Relaxed structures: amorphous Hf52Si28Ta20 oxide

A learned potential made each cell by melting and quenching, and DFT then relaxed it at 0 K.

A cell of the glass, with its volume free (Hf17O67Si9Ta6), relaxed in r2SCAN+rVV10:
99
Lattice="11.022 0 0 0 11.022 0 0 0 11.022" pbc="T T T"
O 1.828 2.564 0.096
Hf 6.544 3.098 0.18
O 10.275 4.929 0.164
Si 6.359 0.01 0.425
Hf 2.879 6.847 0.634
O 7.886 10.631 0.692
O 10.405 1.661 0.823
O 4.527 5.6 0.768
O 3.361 8.894 0.851
Ta 0.759 0.308 1.138
O 7.709 4.887 1.186
O 7.826 2.229 1.395
Hf 0.849 3.691 1.411
O 9.282 6.997 1.368
O 10.596 9.963 1.406
Hf 8.707 9.028 1.498
O 5.596 0.346 1.848
Si 9.263 1.959 1.986
O 5.299 3.006 1.955
O 6.917 8.547 2.205
Ta 9.294 5.332 2.282
O 9.896 3.435 2.459
O 0.273 5.58 2.501
O 2.029 10.547 2.497
O 1.203 1.873 2.608
O 2.439 4.302 2.607
O 2.795 6.882 2.571
Hf 4.573 4.81 2.838
Si 5.367 1.582 2.861
O 5.717 6.368 3.033
O 9.308 0.878 3.163
Si 6.009 7.899 3.319
Hf 2.785 8.828 3.263
O 3.893 1.445 3.552
O 4.669 8.73 3.608
O 9.127 8.948 3.637
O 8.774 5.944 3.942
Ta 2.077 0.946 4.037
Ta 1.596 5.586 3.983
O 6.396 1.642 4.119
O 1.337 7.615 4.314
O 5.68 4.091 4.401
O 3.492 5.368 4.553
O 0.52 0.128 4.712
Hf 9.688 10.639 4.672
O 0.487 4.223 4.758
O 6.803 7.952 4.817
O 2.913 10.108 4.966
Hf 8.938 7.566 5.163
O 2.125 2.066 5.598
Ta 6.008 2.776 5.695
O 10.246 8.941 5.906
O 1.696 5.84 6.136
O 8.683 0.271 6.188
O 10.298 6.441 6.201
O 3.151 7.812 6.439
Hf 0.926 7.882 6.367
Si 6.295 7.91 6.41
O 4.277 3.172 6.503
Hf 3.714 5.854 6.521
O 6.34 1.164 6.744
Hf 0.052 4.664 6.672
O 5.56 6.524 6.718
Si 3.147 2.024 6.85
O 5.374 9.176 6.783
Ta 3.505 9.743 6.842
O 3.825 0.569 6.947
O 7.092 3.723 6.937
O 7.839 7.865 6.973
O 1.591 9.671 7.298
Si 7.678 0.555 7.435
O 9.527 3.929 7.595
O 2.437 2.292 8.236
Si 8.145 3.362 8.168
O 1.017 7.353 8.295
O 8.269 1.767 8.356
O 3.601 5.254 8.433
O 7.549 10.261 8.353
O 1.013 4.546 8.526
Hf 8.642 8.681 8.788
O 10.335 9.549 9.025
O 9.589 6.635 9.107
O 3.395 9.597 9.063
Hf 1.202 9.216 9.306
O 6.778 6.447 9.483
O 7.689 3.979 9.636
Hf 2.681 3.597 9.653
Hf 5.059 5.679 9.778
Hf 0.385 6.013 9.765
O 4.743 3.667 10.122
O 4.177 7.476 10.063
Si 4.171 9.095 10.436
O 6.191 1.326 10.516
Hf 8.377 6.101 10.604
O 8.205 8.231 10.641
O 1.468 10.806 10.567
O 1.2 7.666 10.745
O 5.556 9.822 10.69
O 1.912 5.132 10.973

A cell of the glass, with its volume free (Hf16O65Si9Ta6), relaxed in r2SCAN+rVV10:
96
Lattice="10.7249 0 0 0 10.7249 0 0 0 10.7249" pbc="T T T"
O 2.568 3.015 0.042
Hf 7.678 9.63 0.147
Hf 4.229 4.093 0.249
O 1.283 7.818 0.225
O 5.549 2.6 0.445
O 3.28 6.072 0.449
Hf 5.162 7.561 0.409
Ta 0.903 9.648 0.355
O 8.325 5.284 0.726
O 2.857 10.581 0.685
O 5.767 9.477 1.136
O 8.615 2.915 1.343
O 8.879 8.288 1.29
Hf 6.89 1.86 1.81
O 8.155 0.013 1.899
O 3.474 8.244 1.967
Hf 2.217 6.832 2.105
O 4.313 4.18 2.225
Si 8.505 4.495 2.166
O 0.854 9.916 2.159
Hf 4.212 10.225 2.262
O 5.766 6.879 2.377
O 5.24 1.085 2.59
O 6.998 3.949 2.732
O 0.399 7.28 2.909
O 9.842 4.125 3.034
O 8.457 6.032 3.035
Ta 9.231 7.717 2.962
Si 8.948 0.303 3.256
O 10.346 1.19 3.318
Hf 5.445 4.955 3.537
O 3.047 5.914 3.718
Si 6.08 7.829 3.695
O 7.885 1.448 3.775
O 1.724 3.69 3.912
O 7.578 8.343 3.884
O 5.11 9.13 3.898
O 9.623 9.671 3.893
O 2.961 10.438 3.969
Hf 0.931 10.425 4.142
Hf 10.652 2.974 4.3
O 5.705 6.699 4.826
O 5.753 3.637 5.103
O 5.349 0.885 5.246
Ta 2.231 4.972 5.218
O 1.066 1.387 5.387
Hf 7.052 2.022 5.54
Ta 4.299 10.173 5.517
O 1.291 6.564 5.635
O 0.941 9.193 5.658
O 9.02 2.962 5.823
O 0.448 4.174 6.01
O 7.74 0.194 6.082
O 3.349 8.248 6.057
O 3.842 5.454 6.186
O 3.006 3.105 6.294
Si 1.733 7.969 6.33
Si 2.157 1.731 6.572
O 8.903 5.442 6.631
O 3.095 0.409 6.675
O 5.557 9.239 6.664
Si 9.756 4.066 6.833
Hf 5.054 7.186 6.773
Hf 4.873 3.86 7.049
O 7.307 7.592 7.045
O 6.253 5.389 7.247
Ta 7.647 9.569 7.315
O 6.259 2.336 7.367
Si 7.714 6.082 7.499
O 9.471 9.463 7.663
O 1.29 1.877 7.938
O 1.492 7.817 7.907
O 10.031 3.701 8.359
Hf 10.515 0.311 8.524
O 8.934 1.368 8.485
O 4.242 6.706 8.496
O 1.925 4.981 8.865
O 6.97 10.247 8.887
O 4.601 3.431 8.952
O 8.087 6.04 9.044
O 4.409 0.548 9.299
Hf 5.997 1.793 9.327
Hf 2.46 6.854 9.324
O 1.766 10.189 9.299
Ta 1.195 3.341 9.57
O 7.374 3.635 9.565
O 3.799 8.672 9.924
Si 3.343 10.241 9.852
Hf 9.13 2.655 10.111
O 0.179 1.549 10.153
Si 7.347 5.164 10.189
O 6.819 7.97 10.21
O 9.928 9.91 10.266
O 7.452 1.112 10.647
O 5.808 5.533 10.608
O 10.674 3.999 10.718

A cell of the glass, with its volume free (Hf16O70Si9Ta8), relaxed in r2SCAN+rVV10:
103
Lattice="11.045 0 0 0 11.045 0 0 0 11.045" pbc="T T T"
O 10.487 1.789 0.001
O 8.089 4.6 0.01
Ta 6.986 8.813 0.1
O 5.625 3.109 0.234
O 6.553 7.021 0.17
O 4.075 5.932 0.429
O 5.499 9.853 0.559
O 10.973 7.468 0.71
O 8.736 9.178 0.651
Ta 0.797 0.959 0.916
O 10.607 4.891 0.988
O 3.025 8.672 1.319
Ta 8.981 1.601 1.438
Hf 1.111 8.839 1.406
Hf 3.898 10.462 1.488
O 1.59 2.441 1.814
O 6.349 4.958 1.834
Si 3.56 5.677 1.966
O 7.852 0.187 2.145
O 10.443 0.389 2.063
Hf 8.725 4.645 2.068
O 8.513 6.741 2.096
O 5.247 0.926 2.239
O 1.963 5.854 2.181
O 7.6 2.82 2.289
Hf 5.537 2.978 2.288
O 3.87 4.121 2.334
O 6.839 8.639 2.276
O 9.988 2.976 2.364
O 1.847 10.722 2.488
Hf 0.873 4.176 2.551
Hf 9.022 8.604 2.588
O 4.453 6.722 2.898
Hf 6.553 6.659 2.877
O 10.967 8.854 3.168
Ta 6.465 10.544 3.22
O 4.671 9.695 3.328
O 10.347 5.145 3.468
O 7.818 5.231 3.988
O 7.953 9.64 4.173
Si 1.927 10.601 4.161
O 5.105 2.869 4.309
O 2.971 0.713 4.496
O 1.753 4.063 4.47
O 2.205 9.02 4.468
O 9.262 7.541 4.574
Hf 4.103 8.128 4.562
O 6.133 7.564 4.658
O 6.234 0.533 4.761
Ta 9.422 5.466 5.087
Hf 3.006 2.588 5.205
O 3.053 6.531 5.166
O 0.627 10.739 5.253
Si 5.933 1.98 5.427
Hf 10.995 8.511 5.373
O 0.189 6.383 5.697
Hf 7.68 8.329 5.801
O 7.308 2.564 5.963
O 9.745 3.892 5.972
Ta 1.938 5.506 6.117
O 1.401 2.023 6.24
O 4.323 8.892 6.387
O 4.73 1.976 6.529
O 8.257 6.283 6.544
O 9.424 9.223 6.485
Si 0.577 0.726 6.626
O 3.139 4.044 6.647
O 10.037 0.945 6.919
O 5.938 4.871 6.87
O 6.882 9.893 6.873
O 0.837 8.597 7.187
Hf 8.782 2.527 7.271
Si 6.885 6.003 7.43
O 6.393 7.536 7.363
O 2.237 6.17 7.803
Hf 4.699 3.582 7.94
O 1.228 0.075 7.98
Ta 5.227 9.17 7.998
Hf 8.504 10.353 8.056
O 7.94 1.108 8.392
O 4.06 10.585 8.62
O 9.238 3.806 8.699
Ta 0.804 9.451 8.842
O 3.602 2.253 9.001
O 6.46 3.212 8.997
O 7.378 5.72 8.99
O 10.026 9.56 9.124
O 4.53 5.138 9.211
O 4.545 7.941 9.186
O 7.06 9.396 9.311
Si 3.985 0.835 9.63
Si 8.762 5.006 9.619
Hf 3.037 6.563 9.653
O 9.919 6.108 9.801
O 1.886 8.254 9.785
O 5.571 0.862 10.032
Si 6.507 2.139 10.221
O 1.454 5.652 10.43
Hf 5.948 5.128 10.718
O 7.886 1.718 10.923
O 3.089 0.568 11.013
Si 0.012 6.05 10.985
O 0.836 10.259 11.03

A cell of the glass, with its volume free (Hf17O67Si9Ta6), relaxed in r2SCAN+rVV10:
99
Lattice="11.007 0 0 0 11.007 0 0 0 11.007" pbc="T T T"
O 3.901 7.082 0.099
Hf 4.772 5.129 0.238
Hf 1.898 6.592 0.247
O 0.043 9.804 0.355
O 3.665 1.396 0.514
O 7.759 3.692 0.528
O 9.007 6.509 0.611
O 6.495 5.99 0.779
Ta 9.956 8.315 0.829
O 3.025 9.369 0.814
Si 2.173 1.368 0.971
O 8.837 1.406 1.062
O 6.033 9.019 1.268
O 3.061 5.174 1.392
O 0.407 7.203 1.38
Hf 10.548 2.3 1.474
O 1.671 2.793 1.55
Hf 6.733 2.271 1.712
O 4.996 3.472 1.723
Hf 8.199 5.121 1.854
O 1.771 0.261 2.087
O 8.881 9.014 2.12
O 9.901 4.026 2.198
Si 2.687 9.922 2.282
O 6.817 0.613 2.775
Hf 3.191 3.696 2.784
Hf 7.137 9.698 2.907
O 4.027 10.456 3.069
O 7.231 3.732 3.173
O 1.952 8.836 3.164
O 10.823 2.038 3.47
O 9.366 5.935 3.677
O 1.467 4.409 3.816
O 2.736 2.018 3.949
Hf 10.47 4.07 4.196
O 5.583 8.775 4.204
O 3.878 4.716 4.418
Si 4.508 9.97 4.546
O 8.017 9.109 4.559
O 10.771 8.11 4.658
O 0.824 10.612 4.713
Ta 1.192 1.403 4.783
O 6.752 6.101 4.831
Si 10.045 6.734 4.93
O 2.39 7.076 4.871
Ta 1.509 8.838 5.087
Hf 6.913 4.198 5.157
O 5.399 0.102 5.3
Ta 2.367 5.342 5.361
O 0.173 5.642 5.467
O 3.29 9.57 5.483
O 8.864 4.014 5.576
Hf 6.89 7.906 5.636
O 0.044 2.764 5.728
O 7.454 2 5.864
O 8.926 6.908 6.151
O 1.991 1.204 6.547
O 9.887 0.441 6.668
O 5.653 4 6.701
Ta 6.502 0.621 6.752
Hf 9.308 2.368 6.839
O 2.448 3.825 6.787
O 5.447 7.714 6.984
O 1.326 8.545 7.012
O 3.392 6.026 7.089
O 7.284 9.873 7.068
Si 1.966 2.433 7.56
Si 9.392 6.937 7.764
O 5.238 1.325 7.853
O 9.8 8.483 7.931
Hf 4.244 4.227 7.985
Si 4.324 7.143 7.952
Hf 9.078 10.315 7.988
O 10.514 5.874 8.144
O 0.512 2.678 8.222
O 7.888 1.077 8.296
O 8.997 3.393 8.541
O 8.025 6.521 8.537
O 3.393 8.339 8.601
Si 1.762 8.67 8.563
O 3.11 2.443 8.707
O 4.798 5.937 9.022
O 1.328 10.208 9.037
Hf 10.917 4.269 9.231
O 9.925 0.377 9.588
O 1.19 7.709 9.721
O 5.91 8.149 9.657
Hf 4.724 1.495 9.818
O 4.939 3.645 9.874
O 4.699 10.52 9.965
Hf 8.461 2.109 10.107
O 1.479 5.004 10.161
Si 0.343 10.826 10.164
Hf 7.473 7.181 10.281
O 8.743 8.703 10.351
O 6.531 1.602 10.745
O 10.189 3.202 10.725
O 0.995 1.151 10.85
Ta 4.745 8.931 10.934
